Relaxed structures: F-43m AgI(100) on Pmn21 Te2SO7(010)

4 cells of AgI(100) on 2 of Te2SO7(010), with [01-1] along [100]; the film is strained by −0.1% and −4.2% in the plane and +3.8% along its normal. The learned potential PET-MAD placed the film on the substrate, for up to three pairs of terminations. DFT then relaxed up to 6 Å on each side of the interface, with the rest of the substrate held and the rest of the film rigid, and the same atoms of each slab alone.

The interface (24 Ag, 24 I, 84 O, 12 S and 24 Te atoms), relaxed in r2SCAN+rVV10:
168
Lattice="0 8.8242 0 -9.1958 0 0 0 0 56" pbc="T T F"
O -8.877 4.415 6.673
O -4.279 4.415 6.673
S -4.868 4.416 7.96
S -0.27 4.416 7.96
O -5.733 3.195 8.175
O -1.135 3.195 8.175
O -5.73 5.638 8.177
O -1.132 5.638 8.177
O -8.465 4.413 9.091
O -3.867 4.413 9.091
Te -6.893 2.673 9.944
Te -2.295 2.673 9.944
Te -6.9 6.148 9.952
Te -2.302 6.148 9.952
O -5.221 1.97 10.559
O -0.623 1.97 10.559
O -6.379 4.411 10.613
O -1.781 4.411 10.613
O -5.231 6.855 10.566
O -0.633 6.855 10.566
O -7.51 2.403 11.867
O -2.912 2.403 11.867
O -7.518 6.41 11.873
O -2.92 6.41 11.873
O -8.683 8.822 11.903
O -4.085 8.822 11.903
Te -4.602 1.777 12.473
Te -0.004 1.777 12.473
Te -4.606 7.047 12.479
Te -0.009 7.047 12.479
O -9.06 4.412 13.47
O -4.462 4.412 13.47
O -6.175 0 13.6
O -1.577 0 13.6
O -8.094 1.22 14.391
O -3.496 1.22 14.391
O -8.094 7.604 14.391
O -3.496 7.604 14.391
S -7.258 0 14.596
S -2.66 0 14.596
S -4.959 4.412 14.841
S -0.361 4.412 14.841
O -5.795 3.192 15.046
O -1.197 3.192 15.046
O -5.795 5.632 15.046
O -1.197 5.632 15.046
O -8.473 4.412 15.837
O -3.876 4.412 15.837
O -6.761 0 15.966
O -2.163 0 15.966
Te -6.914 2.643 16.944
Te -2.316 2.643 16.944
Te -6.914 6.181 16.944
Te -2.316 6.181 16.944
O -5.194 2.091 17.529
O -0.596 2.091 17.529
O -5.194 6.733 17.529
O -0.596 6.733 17.529
O -6.479 4.412 17.553
O -1.881 4.412 17.553
O -8.778 0 18.814
O -4.18 0 18.814
O -7.493 2.321 18.838
O -2.895 2.321 18.838
O -7.493 6.503 18.838
O -2.895 6.503 18.838
Te -4.615 1.769 19.423
Te -0.017 1.769 19.423
Te -4.615 7.055 19.423
Te -0.017 7.055 19.423
O -9.06 4.412 20.401
O -4.462 4.412 20.401
O -6.175 0 20.531
O -1.577 0 20.531
O -8.094 1.22 21.321
O -3.496 1.22 21.321
O -8.094 7.604 21.321
O -3.496 7.604 21.321
S -7.258 0 21.526
S -2.66 0 21.526
S -4.959 4.412 21.772
S -0.361 4.412 21.772
O -5.795 3.192 21.977
O -1.197 3.192 21.977
O -5.795 5.632 21.977
O -1.197 5.632 21.977
O -8.473 4.412 22.768
O -3.876 4.412 22.768
O -6.76 0.003 22.9
O -2.163 8.822 22.9
Te -6.919 2.642 23.889
Te -2.315 2.645 23.887
Te -6.916 6.178 23.882
Te -2.326 6.178 23.887
O -5.222 2.027 24.489
O -0.62 2.034 24.49
O -6.413 4.41 24.457
O -1.811 4.414 24.46
O -5.221 6.788 24.485
O -0.629 6.796 24.487
O -4.074 0.015 25.743
O -8.666 8.8 25.749
O -7.527 2.429 25.796
O -2.934 2.456 25.79
O -7.537 6.361 25.786
O -2.93 6.388 25.794
Te -0.006 1.733 26.385
Te -4.603 1.753 26.378
Te -4.607 7.082 26.384
Te -0.013 7.062 26.372
O -6.224 8.823 27.168
O -1.629 8.813 27.158
O -3.403 1.233 28.227
O -8.003 7.582 28.239
O -8.005 1.192 28.274
O -3.413 7.623 28.264
S -2.532 0.008 28.358
S -7.127 8.807 28.366
I -0.995 4.129 28.819
I -5.56 4.687 28.81
O -1.794 0.034 29.587
O -6.386 8.775 29.594
Ag -3.352 2.931 30.316
Ag -7.93 6.023 30.305
Ag -0.286 1.994 30.614
Ag -4.859 6.926 30.579
I -4.082 0.581 31.95
I -8.682 8.415 31.977
I -7.937 3.953 32.186
I -3.337 5.06 32.187
Ag -6.417 0.109 33.58
Ag -1.828 0.114 33.578
Ag -5.55 4.512 33.732
Ag -0.94 4.532 33.739
I -6.098 2.313 35.395
I -1.5 2.313 35.395
I -6.098 6.725 35.395
I -1.5 6.725 35.395
Ag -8.397 2.312 37.016
Ag -3.799 2.312 37.016
Ag -8.397 6.724 37.016
Ag -3.799 6.724 37.016
I -8.397 0.107 38.775
I -3.799 0.107 38.775
I -8.397 4.519 38.775
I -3.799 4.519 38.775
Ag -6.098 0.106 40.396
Ag -1.5 0.106 40.396
Ag -6.098 4.518 40.396
Ag -1.5 4.518 40.396
I -6.098 2.313 42.155
I -1.5 2.313 42.155
I -6.098 6.725 42.155
I -1.5 6.725 42.155
Ag -8.414 2.309 43.773
Ag -3.783 2.305 43.775
Ag -8.381 6.717 43.775
Ag -3.816 6.721 43.773
I -8.384 0.103 45.567
I -3.788 0.103 45.572
I -8.386 4.516 45.572
I -3.786 4.515 45.567
Ag -6.077 0.835 47.017
Ag -6.072 3.776 47.016
Ag -1.479 5.247 47.017
Ag -1.474 8.188 47.016
I -6.163 2.305 49.277
I -1.565 6.717 49.277

The strained slab of F-43m AgI(100) alone (24 Ag and 24 I atoms), relaxed in r2SCAN+rVV10:
48
Lattice="0 8.8242 0 -9.1958 0 0 0 0 34.56" pbc="T T F"
I -1.517 2.383 6.772
I -6.118 6.777 6.77
Ag -0.059 2.249 9.016
Ag -2.985 2.319 9.013
Ag -7.584 6.705 9.012
Ag -4.657 6.685 9.014
I -3.823 0.103 10.519
I -8.4 4.486 10.522
I -8.423 0.076 10.561
I -3.804 4.518 10.563
Ag -6.104 0.103 12.183
Ag -1.55 0.081 12.183
Ag -6.121 4.493 12.184
Ag -1.48 4.515 12.183
I -6.105 2.298 13.947
I -1.507 2.298 13.947
I -6.105 6.71 13.947
I -1.507 6.71 13.947
Ag -8.404 2.297 15.568
Ag -3.806 2.297 15.568
Ag -8.404 6.709 15.568
Ag -3.806 6.709 15.568
I -8.404 0.092 17.327
I -3.806 0.092 17.327
I -8.404 4.504 17.327
I -3.806 4.504 17.327
Ag -6.105 0.091 18.948
Ag -1.507 0.091 18.948
Ag -6.105 4.503 18.948
Ag -1.507 4.503 18.948
I -6.105 2.298 20.707
I -1.507 2.298 20.707
I -6.105 6.71 20.707
I -1.507 6.71 20.707
Ag -8.42 2.293 22.325
Ag -3.79 2.289 22.327
Ag -8.387 6.701 22.327
Ag -3.822 6.705 22.325
I -8.39 0.087 24.119
I -3.795 0.088 24.124
I -8.393 4.5 24.124
I -3.793 4.499 24.119
Ag -6.084 0.819 25.569
Ag -6.078 3.76 25.568
Ag -1.486 5.231 25.569
Ag -1.48 8.172 25.568
I -6.17 2.289 27.829
I -1.572 6.702 27.829

The interface (24 Ag, 24 I, 84 O, 12 S and 24 Te atoms), relaxed in r2SCAN+rVV10:
168
Lattice="0 8.8242 0 -9.1958 0 0 0 0 56" pbc="T T F"
O -8.877 4.415 7.071
O -4.279 4.415 7.071
S -4.868 4.416 8.358
S -0.27 4.416 8.358
O -5.733 3.195 8.573
O -1.135 3.195 8.573
O -5.73 5.638 8.576
O -1.132 5.638 8.576
O -8.465 4.413 9.489
O -3.867 4.413 9.489
Te -6.893 2.673 10.342
Te -2.295 2.673 10.342
Te -6.9 6.148 10.35
Te -2.302 6.148 10.35
O -5.221 1.97 10.957
O -0.623 1.97 10.957
O -6.379 4.411 11.011
O -1.781 4.411 11.011
O -5.231 6.855 10.964
O -0.633 6.855 10.964
O -7.51 2.403 12.265
O -2.912 2.403 12.265
O -7.518 6.41 12.271
O -2.92 6.41 12.271
O -8.683 8.822 12.301
O -4.085 8.822 12.301
Te -4.602 1.777 12.871
Te -0.004 1.777 12.871
Te -4.606 7.047 12.877
Te -0.009 7.047 12.877
O -9.06 4.412 13.868
O -4.462 4.412 13.868
O -6.175 0 13.998
O -1.577 0 13.998
O -8.094 1.22 14.789
O -3.496 1.22 14.789
O -8.094 7.604 14.789
O -3.496 7.604 14.789
S -7.258 0 14.994
S -2.66 0 14.994
S -4.959 4.412 15.239
S -0.361 4.412 15.239
O -5.795 3.192 15.444
O -1.197 3.192 15.444
O -5.795 5.632 15.444
O -1.197 5.632 15.444
O -8.473 4.412 16.235
O -3.876 4.412 16.235
O -6.761 0 16.365
O -2.163 0 16.365
Te -6.914 2.643 17.342
Te -2.316 2.643 17.342
Te -6.914 6.181 17.342
Te -2.316 6.181 17.342
O -5.194 2.091 17.927
O -0.596 2.091 17.927
O -5.194 6.733 17.927
O -0.596 6.733 17.927
O -6.479 4.412 17.951
O -1.881 4.412 17.951
O -8.778 0 19.213
O -4.18 0 19.213
O -7.493 2.321 19.237
O -2.895 2.321 19.237
O -7.493 6.503 19.237
O -2.895 6.503 19.237
Te -4.615 1.769 19.822
Te -0.017 1.769 19.822
Te -4.615 7.055 19.822
Te -0.017 7.055 19.822
O -9.06 4.412 20.799
O -4.462 4.412 20.799
O -6.175 0 20.929
O -1.577 0 20.929
O -8.094 1.22 21.719
O -3.496 1.22 21.719
O -8.094 7.604 21.719
O -3.496 7.604 21.719
S -7.258 0 21.924
S -2.66 0 21.924
S -4.959 4.412 22.17
S -0.361 4.412 22.17
O -5.795 3.192 22.375
O -1.197 3.192 22.375
O -5.795 5.632 22.375
O -1.197 5.632 22.375
O -8.473 4.412 23.166
O -3.876 4.412 23.166
O -6.757 8.819 23.299
O -2.164 8.82 23.301
Te -6.913 2.64 24.278
Te -2.316 2.634 24.28
Te -6.913 6.182 24.282
Te -2.317 6.181 24.288
O -5.228 2.016 24.889
O -0.626 2.022 24.889
O -6.41 4.41 24.861
O -1.814 4.406 24.858
O -5.228 6.809 24.888
O -0.629 6.797 24.902
O -8.736 8.82 26.128
O -4.082 8.821 26.129
O -7.544 2.439 26.183
O -2.938 2.428 26.182
O -7.54 6.389 26.19
O -2.936 6.387 26.191
Te -4.604 1.727 26.791
Te -0.012 1.737 26.791
Te -4.606 7.091 26.792
Te -0.01 7.082 26.801
O -6.172 -0.001 27.575
O -1.554 8.82 27.724
O -8.008 1.222 28.543
O -3.458 1.214 28.565
O -8.005 7.609 28.555
O -3.461 7.603 28.565
S -7.144 0.005 28.74
S -2.603 8.82 28.808
O -6.495 0.013 30.003
O -2.067 8.818 30.124
I -4.701 6.173 31.846
I -0.058 6.66 31.819
I -8.926 1.775 31.922
I -4.274 2.562 31.91
Ag -4.395 8.77 32.173
Ag -9.001 4.245 33.065
Ag -6.507 1.742 33.382
Ag -2.421 6.851 33.352
Ag -1.944 2.332 33.546
Ag -7.019 6.291 33.498
I -2.2 0.066 35.288
I -6.788 4.051 35.284
I -2.186 4.577 35.284
I -6.777 8.507 35.289
Ag -9.085 4.298 36.9
Ag -4.487 4.298 36.9
Ag -9.085 8.71 36.9
Ag -4.487 8.71 36.9
I -9.084 2.093 38.659
I -4.486 2.093 38.659
I -9.084 6.505 38.659
I -4.486 6.505 38.659
Ag -6.786 2.092 40.279
Ag -2.188 2.092 40.279
Ag -6.786 6.504 40.279
Ag -2.188 6.504 40.279
I -6.785 4.299 42.038
I -2.188 4.299 42.038
I -6.785 8.711 42.038
I -2.188 8.711 42.038
Ag -9.085 4.298 43.659
Ag -4.487 4.298 43.659
Ag -9.085 8.71 43.659
Ag -4.487 8.71 43.659
I -9.084 2.083 45.443
I -4.487 2.103 45.434
I -9.085 6.515 45.434
I -4.486 6.495 45.443
Ag -6.776 2.099 47.159
Ag -2.197 2.12 47.156
Ag -6.795 6.532 47.156
Ag -2.178 6.511 47.159
Ag -4.47 4.255 48.118
Ag -9.068 8.667 48.118
I -7.063 4.312 48.882
I -1.888 4.308 48.9
I -6.486 8.72 48.9
I -2.465 8.724 48.882

The strained slab of F-43m AgI(100) alone (24 Ag and 24 I atoms), relaxed in r2SCAN+rVV10:
48
Lattice="0 8.8242 0 -9.1958 0 0 0 0 30.24" pbc="T T F"
I -4.766 2.53 6.561
I -4.193 6.404 6.626
I -8.859 6.953 6.568
I -0.23 1.911 6.684
Ag -8.832 4.419 7.445
Ag -4.914 0.02 7.571
Ag -6.556 6.428 8.13
Ag -2.639 1.856 8.244
Ag -7.059 2.096 8.186
Ag -1.835 6.274 8.225
I -2.195 4.141 10.044
I -6.813 4.318 10.045
I -2.212 8.549 10.047
I -6.784 8.707 10.033
Ag -9.098 4.271 11.679
Ag -4.5 4.271 11.679
Ag -9.098 8.683 11.679
Ag -4.5 8.683 11.679
I -9.098 2.066 13.438
I -4.5 2.066 13.438
I -9.098 6.478 13.438
I -4.5 6.478 13.438
Ag -6.799 2.065 15.058
Ag -2.201 2.065 15.058
Ag -6.799 6.477 15.058
Ag -2.201 6.477 15.058
I -6.799 4.272 16.817
I -2.201 4.272 16.817
I -6.799 8.684 16.817
I -2.201 8.684 16.817
Ag -9.098 4.271 18.438
Ag -4.5 4.271 18.438
Ag -9.098 8.683 18.438
Ag -4.5 8.683 18.438
I -9.097 2.056 20.222
I -4.5 2.076 20.213
I -9.098 6.488 20.213
I -4.499 6.468 20.222
Ag -6.789 2.072 21.938
Ag -2.211 2.093 21.935
Ag -6.809 6.505 21.935
Ag -2.191 6.484 21.938
Ag -4.483 4.228 22.897
Ag -9.081 8.64 22.897
I -7.076 4.285 23.661
I -1.901 4.281 23.679
I -6.499 8.693 23.679
I -2.478 8.697 23.661
